Relaxed structures: Fdd2 Ba3P4(010) on R-3m Sr2NBr(0001)

3 cells of Ba3P4(010) on 10 of Sr2NBr(0001), with [101] along [1-210]; the film is strained by +1.8% and −4.8% in the plane and +1.4% along its normal. The learned potential PET-MAD placed the film on the substrate, for up to three pairs of terminations. DFT then relaxed up to 6 Å on each side of the interface, with the rest of the substrate held and the rest of the film rigid, and the same atoms of each slab alone.

The interface (45 Ba, 30 Br, 30 N, 60 P and 60 Sr atoms), relaxed in r2SCAN+rVV10:
225
Lattice="-7.8461 0 0 1.9615 -16.9873 0 0 0 60.48" pbc="T T F"
Br -0.048 -15.881 7.892
Br -2.01 -12.484 7.892
Br -3.971 -9.086 7.892
Br -5.933 -5.689 7.892
Br -0.048 -2.291 7.892
Sr -0.058 -13.624 9.984
Sr -2.019 -10.227 9.984
Sr -3.981 -6.829 9.984
Sr -5.943 -3.432 9.984
Sr -0.058 -0.035 9.984
Sr -1.915 -16.964 10.07
Sr -3.877 -13.567 10.07
Sr -5.838 -10.169 10.07
Sr 0.046 -6.772 10.07
Sr -1.915 -3.374 10.07
N -5.87 -14.715 11.354
N -1.979 -14.731 11.402
N -3.941 -11.333 11.402
N 0.014 -11.317 11.354
N -5.902 -7.936 11.402
N -1.947 -7.92 11.354
N -3.909 -4.522 11.354
N -0.018 -4.538 11.402
N -5.87 -1.125 11.354
N -1.979 -1.141 11.402
Sr -3.938 -15.866 12.682
Sr 0.015 -15.846 12.701
Sr -5.9 -12.469 12.682
Sr -1.946 -12.449 12.701
Sr -3.908 -9.051 12.701
Sr -0.015 -9.071 12.682
Sr -5.869 -5.654 12.701
Sr -1.977 -5.674 12.682
Sr -3.938 -2.276 12.682
Sr 0.015 -2.256 12.701
Br -3.923 -13.59 15.002
Br 0 -13.59 15.002
Br -5.885 -10.192 15.002
Br -1.961 -10.192 15.002
Br -3.923 -6.795 15.002
Br 0 -6.795 15.002
Br -5.885 -3.397 15.002
Br -1.961 -3.397 15.002
Br -3.923 0 15.002
Br 0 0 15.002
Sr -5.885 -14.722 17.311
Sr -1.961 -14.722 17.311
Sr -3.923 -11.325 17.311
Sr 0 -11.325 17.311
Sr -5.885 -7.927 17.311
Sr -1.962 -7.927 17.311
Sr -3.923 -4.53 17.311
Sr 0 -4.53 17.311
Sr -5.885 -1.133 17.311
Sr -1.962 -1.133 17.311
N -3.923 -15.855 18.643
N 0 -15.855 18.643
N -5.885 -12.457 18.643
N -1.962 -12.457 18.643
N -3.923 -9.06 18.643
N 0 -9.06 18.643
N -5.885 -5.662 18.643
N -1.961 -5.662 18.643
N -3.923 -2.265 18.643
N 0 -2.265 18.643
Sr -3.923 -13.59 19.976
Sr 0 -13.59 19.976
Sr -5.885 -10.192 19.976
Sr -1.961 -10.192 19.976
Sr -3.923 -6.795 19.976
Sr 0 -6.795 19.976
Sr -5.885 -3.397 19.976
Sr -1.961 -3.397 19.976
Sr -3.923 0 19.976
Sr 0 0 19.976
Br -5.885 -14.722 22.285
Br -1.961 -14.722 22.285
Br -3.923 -11.325 22.285
Br 0 -11.325 22.285
Br -5.885 -7.927 22.285
Br -1.962 -7.927 22.285
Br -3.923 -4.53 22.285
Br 0 -4.53 22.285
Br -5.885 -1.133 22.285
Br -1.962 -1.133 22.285
Sr -3.936 -15.875 24.531
Sr -5.89 -12.448 24.526
Sr -1.947 -12.444 24.498
Sr -0.02 -15.873 24.553
Sr -3.929 -9.036 24.603
Sr -1.954 -5.655 24.606
Sr -3.948 -2.283 24.628
Sr -0.019 -2.268 24.647
Sr 0.041 -9.05 24.652
Sr -5.884 -5.665 24.679
N -3.917 -13.595 25.713
N -2.004 -16.968 25.911
N -0.011 -13.565 25.875
N -1.916 -10.209 25.878
N -0.024 -0.011 25.884
N -5.897 -10.2 25.987
N -3.919 -6.793 25.97
N 0.03 -6.779 25.979
N -5.87 -3.393 26.038
N -1.998 -3.43 25.953
Sr -5.897 -14.715 27.118
Sr -1.987 -14.671 27.145
Sr -3.895 -11.346 27.112
Sr -1.978 -7.919 27.226
Sr -0.004 -11.408 27.271
Sr -3.87 -4.542 27.342
Sr -0.06 -4.531 27.325
Sr -5.899 -1.132 27.302
Sr -2.048 -1.064 27.276
Sr -5.8 -7.929 27.429
Br 0.074 -15.686 29.252
Br -4.198 -13.414 29.307
Br -3.636 -9.396 29.343
Br -0.166 -2.054 29.358
Br -1.921 -5.831 29.537
P -0.284 -12.252 31.039
P -6.137 -6.837 30.997
P -4.193 -1.268 30.962
Ba -0.71 -8.988 31.17
Ba -2.323 -14.842 31.338
Ba -6.319 -3.611 31.39
Ba -5.227 -11.637 32.066
Ba -1.379 -0.37 32.179
P 0.409 -13.849 32.535
P -5.562 -8.351 32.552
Ba -3.504 -5.969 32.607
P -3.545 -2.648 32.604
P -5.401 -14.849 32.678
P -3.453 -9.22 32.81
P -1.46 -3.578 32.761
P -3.842 -13.895 33.923
P -1.874 -8.257 34.005
P 0.086 -2.578 33.985
Ba -1.538 -11.581 34.089
Ba 0.346 -5.966 34.12
Ba -5.509 -0.277 34.09
Ba 1.34 -14.362 35.665
Ba -4.583 -8.763 35.739
Ba -2.578 -3.021 35.718
P -0.914 -16.735 35.839
P -4.837 -5.431 35.826
P 1.057 -11.078 35.878
P -0.52 -11.962 37.131
P -6.404 -6.299 37.131
P -4.443 -0.637 37.131
P -4.625 -16.764 37.246
Ba -2.481 -14.403 37.221
P -2.663 -11.102 37.246
Ba -0.519 -8.741 37.221
P -0.701 -5.439 37.246
Ba -6.404 -3.078 37.221
P -5.165 -15.082 38.603
P -3.203 -9.42 38.603
P -1.242 -3.757 38.603
Ba -5.497 -11.688 38.748
Ba -3.536 -6.026 38.748
Ba -1.574 -0.363 38.748
Ba -1.577 -11.691 40.297
Ba 0.385 -6.029 40.297
Ba -5.5 -0.366 40.297
P -1.241 -15.082 40.437
P 0.72 -9.419 40.437
P -5.164 -3.757 40.437
P -0.702 -16.766 41.79
Ba 1.442 -14.401 41.824
P 1.259 -11.103 41.79
Ba -4.443 -8.739 41.824
P -4.625 -5.441 41.79
Ba -2.481 -3.076 41.824
P -4.442 -11.954 41.913
P -2.481 -6.292 41.913
P -0.519 -0.629 41.913
P -4.849 -16.773 43.223
P -2.887 -11.11 43.223
P -0.925 -5.448 43.223
Ba -2.621 -14.406 43.335
Ba -0.66 -8.744 43.335
Ba -6.544 -3.081 43.335
Ba -5.569 -11.576 44.942
Ba -3.607 -5.914 44.942
Ba -1.646 -0.252 44.942
P 0.053 -13.943 45.06
P -5.832 -8.281 45.06
P -3.87 -2.619 45.06
P -1.5 -14.793 46.369
P 0.461 -9.13 46.369
P -5.424 -3.468 46.369
P -3.644 -13.933 46.484
Ba -1.5 -11.572 46.459
P -1.682 -8.27 46.484
Ba 0.461 -5.909 46.459
P 0.279 -2.608 46.484
Ba -5.423 -0.247 46.459
P -4.178 -12.264 47.847
P -2.217 -6.601 47.847
P -0.255 -0.939 47.847
Ba 1.353 -14.522 48.014
Ba -4.532 -8.86 48.014
Ba -2.57 -3.197 48.014
Ba -2.539 -14.615 49.529
Ba -0.578 -8.952 49.529
Ba -6.462 -3.29 49.529
P -0.305 -12.311 49.783
P -6.189 -6.648 49.783
P -4.228 -0.986 49.783
Ba -5.297 -11.682 50.835
Ba -3.335 -6.02 50.835
Ba -1.374 -0.357 50.835
P -5.403 -14.803 51.159
P 0.289 -13.986 51.196
P -3.441 -9.14 51.159
P -5.596 -8.323 51.196
P -1.48 -3.478 51.159
P -3.634 -2.661 51.196
P -3.826 -14.001 52.459
P -1.865 -8.338 52.459
P 0.097 -2.676 52.459
Ba -1.698 -11.664 52.569
Ba 0.264 -6.002 52.569
Ba -5.621 -0.34 52.569

The strained slab of Fdd2 Ba3P4(010) alone (45 Ba and 60 P atoms), relaxed in r2SCAN+rVV10:
105
Lattice="-7.8461 0 0 1.9615 -16.9873 0 0 0 34.56" pbc="T T F"
Ba -2.515 -14.679 6.484
Ba -0.553 -9.017 6.484
Ba -6.438 -3.354 6.483
P -0.385 -12.278 6.685
P -6.269 -6.615 6.684
P -4.308 -0.953 6.685
P -5.466 -14.797 7.966
P -3.504 -9.135 7.966
P -1.542 -3.473 7.966
P 0.235 -13.916 8.053
P -5.649 -8.254 8.052
P -3.688 -2.591 8.052
Ba -5.604 -11.535 8.201
Ba -3.642 -5.873 8.203
Ba -1.681 -0.21 8.202
P -3.868 -13.967 9.296
P -1.906 -8.304 9.296
P 0.055 -2.642 9.296
Ba -1.695 -11.57 9.559
Ba 0.266 -5.907 9.559
Ba -5.619 -0.245 9.559
Ba 1.353 -14.364 11.127
Ba -4.532 -8.702 11.127
Ba -2.57 -3.039 11.127
P -0.934 -16.735 11.307
P 1.028 -11.072 11.307
P -4.856 -5.41 11.307
P -0.537 -11.952 12.59
P -6.422 -6.29 12.59
P -4.46 -0.627 12.59
P -4.642 -16.755 12.705
Ba -2.499 -14.393 12.68
P -2.681 -11.092 12.705
Ba -0.537 -8.731 12.68
P -0.719 -5.43 12.705
Ba -6.422 -3.068 12.68
P -5.183 -15.073 14.062
P -3.221 -9.41 14.062
P -1.26 -3.748 14.062
Ba -5.515 -11.678 14.206
Ba -3.553 -6.016 14.206
Ba -1.592 -0.353 14.206
Ba -1.594 -11.681 15.756
Ba 0.367 -6.019 15.756
Ba -5.517 -0.356 15.756
P -1.259 -15.072 15.895
P 0.703 -9.41 15.895
P -5.182 -3.747 15.895
P -0.72 -16.756 17.249
P 1.242 -11.094 17.249
P -4.643 -5.431 17.249
Ba 1.424 -14.391 17.283
Ba -4.46 -8.729 17.283
Ba -2.499 -3.066 17.283
P -4.46 -11.944 17.371
P -2.498 -6.282 17.371
P -0.537 -0.62 17.371
P -4.866 -16.763 18.682
P -2.905 -11.101 18.682
P -0.943 -5.438 18.682
Ba -2.639 -14.397 18.794
Ba -0.677 -8.734 18.794
Ba -6.562 -3.072 18.794
Ba -5.587 -11.567 20.401
Ba -3.625 -5.904 20.401
Ba -1.663 -0.242 20.401
P 0.035 -13.934 20.519
P -5.849 -8.271 20.519
P -3.888 -2.609 20.519
P -1.518 -14.783 21.828
P 0.443 -9.121 21.828
P -5.441 -3.458 21.828
P -3.662 -13.923 21.943
Ba -1.518 -11.562 21.918
P -1.7 -8.261 21.943
Ba 0.444 -5.9 21.918
P 0.262 -2.598 21.943
Ba -5.441 -0.237 21.918
P -4.196 -12.254 23.306
P -2.234 -6.592 23.306
P -0.273 -0.929 23.306
Ba 1.335 -14.513 23.473
Ba -4.549 -8.85 23.473
Ba -2.588 -3.188 23.473
Ba -2.557 -14.605 24.988
Ba -0.595 -8.943 24.988
Ba -6.48 -3.28 24.988
P -0.322 -12.301 25.241
P -6.207 -6.638 25.241
P -4.245 -0.976 25.241
Ba -5.314 -11.673 26.294
Ba -3.353 -6.01 26.294
Ba -1.391 -0.348 26.294
P -5.42 -14.793 26.618
P -3.459 -9.13 26.618
P -1.497 -3.468 26.618
P 0.271 -13.976 26.655
P -5.613 -8.314 26.655
P -3.652 -2.651 26.655
P -3.844 -13.991 27.918
P -1.883 -8.329 27.918
P 0.079 -2.666 27.918
Ba -1.716 -11.655 28.028
Ba 0.246 -5.992 28.028
Ba -5.639 -0.33 28.028
